Relaxed structures from a DFT study of Mo(NH3)(CO)3 adsorbed on Mo/N-terminated β-Mo2N(001)

They can include metastable forms and reference structures, such as a clean host or a free molecule. Learned potentials proposed many of the starting structures, and made any amorphous part.

A slab (C3H3Mo73N37O3), relaxed in rev-vdW-DF2 with the first 72 atoms held:
119
Lattice="12.0037 0 0 -3.0009 9.0027 0 0 0 27.5" pbc="T T F"
Mo 1.511 1.5 6
Mo 7.512 1.5 6
Mo -1.49 4.501 6
Mo 4.511 4.501 6
Mo 1.51 7.502 6
Mo 7.512 7.502 6
N 0.01 0 6.094
N 6.012 0 6.094
N 3.011 3.001 6.094
N 9.013 3.001 6.094
N 0.01 6.002 6.094
N 6.012 6.002 6.094
Mo 4.511 1.5 6.189
Mo 10.513 1.5 6.189
Mo 1.511 4.501 6.189
Mo 7.512 4.501 6.189
Mo -1.49 7.502 6.189
Mo 4.511 7.502 6.189
Mo 3.011 0 7.997
Mo 9.013 0 7.997
Mo 0.01 3.001 7.997
Mo 6.012 3.001 7.997
Mo 3.011 6.002 7.997
Mo 9.013 6.002 7.997
N 1.511 1.5 8.091
N 7.512 1.5 8.091
N -1.49 4.501 8.091
N 4.511 4.501 8.091
N 1.51 7.502 8.091
N 7.512 7.502 8.091
Mo 0.01 0 8.185
Mo 6.012 0 8.185
Mo 3.011 3.001 8.185
Mo 9.013 3.001 8.185
Mo 0.01 6.002 8.185
Mo 6.012 6.002 8.185
Mo 4.511 1.5 9.993
Mo 10.513 1.5 9.993
Mo 1.511 4.501 9.993
Mo 7.512 4.501 9.993
Mo -1.49 7.502 9.993
Mo 4.511 7.502 9.993
N 3.011 0 10.088
N 9.013 0 10.088
N 0.01 3.001 10.088
N 6.012 3.001 10.088
N 3.011 6.002 10.088
N 9.013 6.002 10.088
Mo 1.511 1.5 10.182
Mo 7.512 1.5 10.182
Mo -1.49 4.501 10.182
Mo 4.511 4.501 10.182
Mo 1.51 7.502 10.182
Mo 7.512 7.502 10.182
Mo 0.01 0 11.99
Mo 6.012 0 11.99
Mo 3.011 3.001 11.99
Mo 9.013 3.001 11.99
Mo 0.01 6.002 11.99
Mo 6.012 6.002 11.99
N 4.511 1.5 12.084
N 10.513 1.5 12.084
N 1.511 4.501 12.084
N 7.512 4.501 12.084
N -1.49 7.502 12.084
N 4.511 7.502 12.084
Mo 3.011 0 12.178
Mo 9.013 0 12.178
Mo 0.01 3.001 12.178
Mo 6.012 3.001 12.178
Mo 3.011 6.002 12.178
Mo 9.013 6.002 12.178
Mo 4.541 4.519 13.884
N 3.025 3.013 14.026
N 0.014 0.021 14.07
N 9.013 2.997 14.059
N -0.01 6.024 14.061
N 6.029 6.001 14.055
N 3.033 8.981 14.064
Mo 4.487 1.45 14.202
Mo 7.553 1.446 14.174
Mo 1.52 1.513 14.19
Mo -1.489 4.52 14.178
Mo 1.478 4.482 14.204
Mo 7.596 4.595 14.244
Mo 1.463 7.54 14.164
Mo 7.5 7.505 14.168
Mo 4.596 7.578 14.241
Mo 10.468 1.473 14.273
Mo -1.497 7.484 14.272
N 4.506 4.485 15.915
Mo 2.934 2.909 16.044
Mo 5.926 2.982 16.005
Mo 8.967 3.017 16.047
Mo 0.066 3.091 16.048
Mo 2.981 5.899 15.997
Mo 9.012 6.011 16.008
Mo 5.996 8.998 16.017
Mo 3.09 0.052 16.064
Mo 5.925 0.112 16.099
Mo 0.119 5.866 16.099
Mo -2.985 9 16.056
Mo 6.077 6.052 16.225
N 7.543 1.484 16.345
N 10.451 4.515 16.324
N 1.512 7.49 16.283
N 7.542 7.539 16.35
N 1.436 1.448 16.382
C 4.546 2.222 17.386
C 2.247 4.516 17.386
O 4.54 0.896 17.698
O 0.922 4.49 17.701
Mo 4.237 4.21 18.087
C 5.752 5.696 18.168
O 5.485 5.409 19.363
H 3.621 2.38 20.04
N 3.42 3.384 19.986
H 2.401 3.499 19.998
H 3.804 3.833 20.822

A slab (C3H3Mo73N37O3), relaxed in rev-vdW-DF2 with the first 72 atoms held:
119
Lattice="12.0037 0 0 -3.0009 9.0027 0 0 0 27.5" pbc="T T F"
Mo 1.511 1.5 6
Mo 7.512 1.5 6
Mo -1.49 4.501 6
Mo 4.511 4.501 6
Mo 1.51 7.502 6
Mo 7.512 7.502 6
N 0.01 0 6.094
N 6.012 0 6.094
N 3.011 3.001 6.094
N 9.013 3.001 6.094
N 0.01 6.002 6.094
N 6.012 6.002 6.094
Mo 4.511 1.5 6.189
Mo 10.513 1.5 6.189
Mo 1.511 4.501 6.189
Mo 7.512 4.501 6.189
Mo -1.49 7.502 6.189
Mo 4.511 7.502 6.189
Mo 3.011 0 7.997
Mo 9.013 0 7.997
Mo 0.01 3.001 7.997
Mo 6.012 3.001 7.997
Mo 3.011 6.002 7.997
Mo 9.013 6.002 7.997
N 1.511 1.5 8.091
N 7.512 1.5 8.091
N -1.49 4.501 8.091
N 4.511 4.501 8.091
N 1.51 7.502 8.091
N 7.512 7.502 8.091
Mo 0.01 0 8.185
Mo 6.012 0 8.185
Mo 3.011 3.001 8.185
Mo 9.013 3.001 8.185
Mo 0.01 6.002 8.185
Mo 6.012 6.002 8.185
Mo 4.511 1.5 9.993
Mo 10.513 1.5 9.993
Mo 1.511 4.501 9.993
Mo 7.512 4.501 9.993
Mo -1.49 7.502 9.993
Mo 4.511 7.502 9.993
N 3.011 0 10.088
N 9.013 0 10.088
N 0.01 3.001 10.088
N 6.012 3.001 10.088
N 3.011 6.002 10.088
N 9.013 6.002 10.088
Mo 1.511 1.5 10.182
Mo 7.512 1.5 10.182
Mo -1.49 4.501 10.182
Mo 4.511 4.501 10.182
Mo 1.51 7.502 10.182
Mo 7.512 7.502 10.182
Mo 0.01 0 11.99
Mo 6.012 0 11.99
Mo 3.011 3.001 11.99
Mo 9.013 3.001 11.99
Mo 0.01 6.002 11.99
Mo 6.012 6.002 11.99
N 4.511 1.5 12.084
N 10.513 1.5 12.084
N 1.511 4.501 12.084
N 7.512 4.501 12.084
N -1.49 7.502 12.084
N 4.511 7.502 12.084
Mo 3.011 0 12.178
Mo 9.013 0 12.178
Mo 0.01 3.001 12.178
Mo 6.012 3.001 12.178
Mo 3.011 6.002 12.178
Mo 9.013 6.002 12.178
Mo 4.48 4.527 13.883
N 6.004 0.011 14.053
N 2.992 3.027 14.058
N 9.027 2.997 14.072
N -0.004 6.025 14.05
N 5.991 6.008 14.059
Mo 1.482 7.539 14.124
N -2.993 8.998 14.069
Mo 4.399 1.422 14.192
Mo 7.58 1.439 14.168
Mo 1.514 1.506 14.169
Mo -1.498 4.501 14.18
Mo 1.452 4.477 14.238
Mo 7.594 4.588 14.194
Mo 7.501 7.494 14.18
Mo 4.529 7.557 14.237
Mo 10.496 1.499 14.281
Mo -1.494 7.501 14.28
Mo 6.005 2.986 15.875
N 4.54 4.534 15.931
Mo -0.002 3.008 16.004
Mo 0.075 5.947 16.043
Mo 9.016 5.994 16.005
Mo 6.001 8.991 16.016
Mo 0.018 0.017 16.059
Mo 3.072 0.062 16.05
Mo 5.94 0.084 16.077
Mo 3.024 2.925 16.113
Mo 8.909 3.102 16.122
Mo 6.152 5.98 16.096
N 1.478 7.505 16.242
N 7.553 1.459 16.319
N -1.471 4.513 16.329
Mo 3.022 5.969 16.269
N 1.46 1.506 16.367
N 7.572 7.54 16.377
C 4.497 2.165 17.375
C 6.782 4.383 17.353
O 4.658 0.873 17.71
O 7.982 4.105 17.857
Mo 4.726 4.139 18.017
C 3.251 5.758 18.196
O 3.572 5.47 19.364
H 6.746 3.319 19.63
N 5.732 3.259 19.805
H 5.49 2.269 19.915
H 5.529 3.739 20.687

A slab (C3H3Mo73N37O3), relaxed in rev-vdW-DF2 with the first 72 atoms held:
119
Lattice="12.0037 0 0 -3.0009 9.0027 0 0 0 27.5" pbc="T T F"
Mo 1.511 1.5 6
Mo 7.512 1.5 6
Mo -1.49 4.501 6
Mo 4.511 4.501 6
Mo 1.51 7.502 6
Mo 7.512 7.502 6
N 0.01 0 6.094
N 6.012 0 6.094
N 3.011 3.001 6.094
N 9.013 3.001 6.094
N 0.01 6.002 6.094
N 6.012 6.002 6.094
Mo 4.511 1.5 6.189
Mo 10.513 1.5 6.189
Mo 1.511 4.501 6.189
Mo 7.512 4.501 6.189
Mo -1.49 7.502 6.189
Mo 4.511 7.502 6.189
Mo 3.011 0 7.997
Mo 9.013 0 7.997
Mo 0.01 3.001 7.997
Mo 6.012 3.001 7.997
Mo 3.011 6.002 7.997
Mo 9.013 6.002 7.997
N 1.511 1.5 8.091
N 7.512 1.5 8.091
N -1.49 4.501 8.091
N 4.511 4.501 8.091
N 1.51 7.502 8.091
N 7.512 7.502 8.091
Mo 0.01 0 8.185
Mo 6.012 0 8.185
Mo 3.011 3.001 8.185
Mo 9.013 3.001 8.185
Mo 0.01 6.002 8.185
Mo 6.012 6.002 8.185
Mo 4.511 1.5 9.993
Mo 10.513 1.5 9.993
Mo 1.511 4.501 9.993
Mo 7.512 4.501 9.993
Mo -1.49 7.502 9.993
Mo 4.511 7.502 9.993
N 3.011 0 10.088
N 9.013 0 10.088
N 0.01 3.001 10.088
N 6.012 3.001 10.088
N 3.011 6.002 10.088
N 9.013 6.002 10.088
Mo 1.511 1.5 10.182
Mo 7.512 1.5 10.182
Mo -1.49 4.501 10.182
Mo 4.511 4.501 10.182
Mo 1.51 7.502 10.182
Mo 7.512 7.502 10.182
Mo 0.01 0 11.99
Mo 6.012 0 11.99
Mo 3.011 3.001 11.99
Mo 9.013 3.001 11.99
Mo 0.01 6.002 11.99
Mo 6.012 6.002 11.99
N 4.511 1.5 12.084
N 10.513 1.5 12.084
N 1.511 4.501 12.084
N 7.512 4.501 12.084
N -1.49 7.502 12.084
N 4.511 7.502 12.084
Mo 3.011 0 12.178
Mo 9.013 0 12.178
Mo 0.01 3.001 12.178
Mo 6.012 3.001 12.178
Mo 3.011 6.002 12.178
Mo 9.013 6.002 12.178
Mo 7.49 1.523 14.038
N 2.988 3.022 14.05
N 5.989 0.015 14.05
N 9.01 3.004 14.055
N 0.014 6 14.073
N 6.005 6.013 14.057
Mo 7.571 7.454 14.13
N -2.978 8.994 14.055
Mo 1.487 1.515 14.158
Mo 4.493 1.502 14.245
Mo 10.584 1.582 14.203
Mo 7.52 4.536 14.226
Mo 10.501 4.49 14.192
Mo 4.463 4.556 14.154
Mo 4.422 7.444 14.202
Mo 1.53 7.509 14.194
Mo 1.505 4.498 14.27
Mo -1.503 7.484 14.268
Mo 8.996 0.02 15.945
Mo 5.965 3.03 15.929
Mo 3.027 0.01 15.995
Mo 3.077 2.943 16.042
Mo 8.984 5.994 16.01
Mo 11.944 0.087 16.089
N 7.416 1.619 16.131
Mo -0.049 2.922 16.052
Mo 9.135 2.965 16.109
Mo 0.009 5.996 16.061
Mo 3.076 6.077 16.062
Mo 5.916 6.056 16.087
Mo 3.055 8.903 16.109
N 1.556 1.501 16.289
N 4.47 4.497 16.3
N 7.53 7.471 16.257
N -1.462 4.538 16.373
N 1.465 7.494 16.374
C 9.879 1.43 17.45
C 4.582 8.153 17.45
O 11.209 1.363 17.661
O 4.637 6.819 17.657
Mo 8.039 0.989 18.244
H 6.942 3.508 19.008
H 5.772 2.382 19.277
N 6.777 2.562 19.378
C 8.767 0.211 19.895
H 6.984 2.585 20.381
O 6.249 8.69 20.822

A slab (C3H3Mo73N37O3), relaxed in rev-vdW-DF2 with the first 72 atoms held:
119
Lattice="12.0037 0 0 -3.0009 9.0027 0 0 0 27.5" pbc="T T F"
Mo 1.511 1.5 6
Mo 7.512 1.5 6
Mo -1.49 4.501 6
Mo 4.511 4.501 6
Mo 1.51 7.502 6
Mo 7.512 7.502 6
N 0.01 0 6.094
N 6.012 0 6.094
N 3.011 3.001 6.094
N 9.013 3.001 6.094
N 0.01 6.002 6.094
N 6.012 6.002 6.094
Mo 4.511 1.5 6.189
Mo 10.513 1.5 6.189
Mo 1.511 4.501 6.189
Mo 7.512 4.501 6.189
Mo -1.49 7.502 6.189
Mo 4.511 7.502 6.189
Mo 3.011 0 7.997
Mo 9.013 0 7.997
Mo 0.01 3.001 7.997
Mo 6.012 3.001 7.997
Mo 3.011 6.002 7.997
Mo 9.013 6.002 7.997
N 1.511 1.5 8.091
N 7.512 1.5 8.091
N -1.49 4.501 8.091
N 4.511 4.501 8.091
N 1.51 7.502 8.091
N 7.512 7.502 8.091
Mo 0.01 0 8.185
Mo 6.012 0 8.185
Mo 3.011 3.001 8.185
Mo 9.013 3.001 8.185
Mo 0.01 6.002 8.185
Mo 6.012 6.002 8.185
Mo 4.511 1.5 9.993
Mo 10.513 1.5 9.993
Mo 1.511 4.501 9.993
Mo 7.512 4.501 9.993
Mo -1.49 7.502 9.993
Mo 4.511 7.502 9.993
N 3.011 0 10.088
N 9.013 0 10.088
N 0.01 3.001 10.088
N 6.012 3.001 10.088
N 3.011 6.002 10.088
N 9.013 6.002 10.088
Mo 1.511 1.5 10.182
Mo 7.512 1.5 10.182
Mo -1.49 4.501 10.182
Mo 4.511 4.501 10.182
Mo 1.51 7.502 10.182
Mo 7.512 7.502 10.182
Mo 0.01 0 11.99
Mo 6.012 0 11.99
Mo 3.011 3.001 11.99
Mo 9.013 3.001 11.99
Mo 0.01 6.002 11.99
Mo 6.012 6.002 11.99
N 4.511 1.5 12.084
N 10.513 1.5 12.084
N 1.511 4.501 12.084
N 7.512 4.501 12.084
N -1.49 7.502 12.084
N 4.511 7.502 12.084
Mo 3.011 0 12.178
Mo 9.013 0 12.178
Mo 0.01 3.001 12.178
Mo 6.012 3.001 12.178
Mo 3.011 6.002 12.178
Mo 9.013 6.002 12.178
N 6.028 5.99 14.032
N 3.024 8.98 14.041
Mo 7.537 1.486 14.073
N 3.005 3.006 14.051
N 9.017 2.998 14.055
Mo 4.462 4.543 14.073
Mo 10.498 4.504 14.134
N 0.014 6.01 14.058
N -2.976 8.999 14.066
Mo 4.468 1.435 14.196
Mo 1.518 1.515 14.18
Mo 7.607 4.55 14.248
Mo 1.521 7.522 14.184
Mo 4.54 7.458 14.248
Mo 7.513 7.476 14.174
Mo 10.511 1.493 14.271
Mo 1.532 4.504 14.253
Mo -1.523 7.462 14.262
Mo 5.956 2.971 15.895
Mo 3.062 0.08 16.048
Mo 0.022 3.023 15.992
Mo 0.075 5.992 16.048
Mo 3.018 5.991 15.983
Mo 9.06 6.022 15.991
Mo 6.032 8.999 15.987
Mo 5.917 0 16.093
Mo 3.064 2.878 16.082
Mo 6.084 5.953 16.083
Mo 8.996 8.986 16.051
N 7.543 1.456 16.186
Mo 9.17 2.93 16.249
N 4.471 4.528 16.187
N 1.436 1.494 16.321
N -1.45 4.566 16.279
N 7.524 7.483 16.334
N 1.494 7.469 16.365
C 5.166 1.471 17.356
O 3.84 1.554 17.657
O 6.472 5.288 18.138
Mo 6.993 2.225 18.175
C 9.29 2.478 18.172
C 6.67 4.068 18.197
O 9.139 2.182 19.338
H 5.036 1.805 20.035
N 6.053 1.758 20.158
H 6.282 0.82 20.501
H 6.32 2.431 20.88
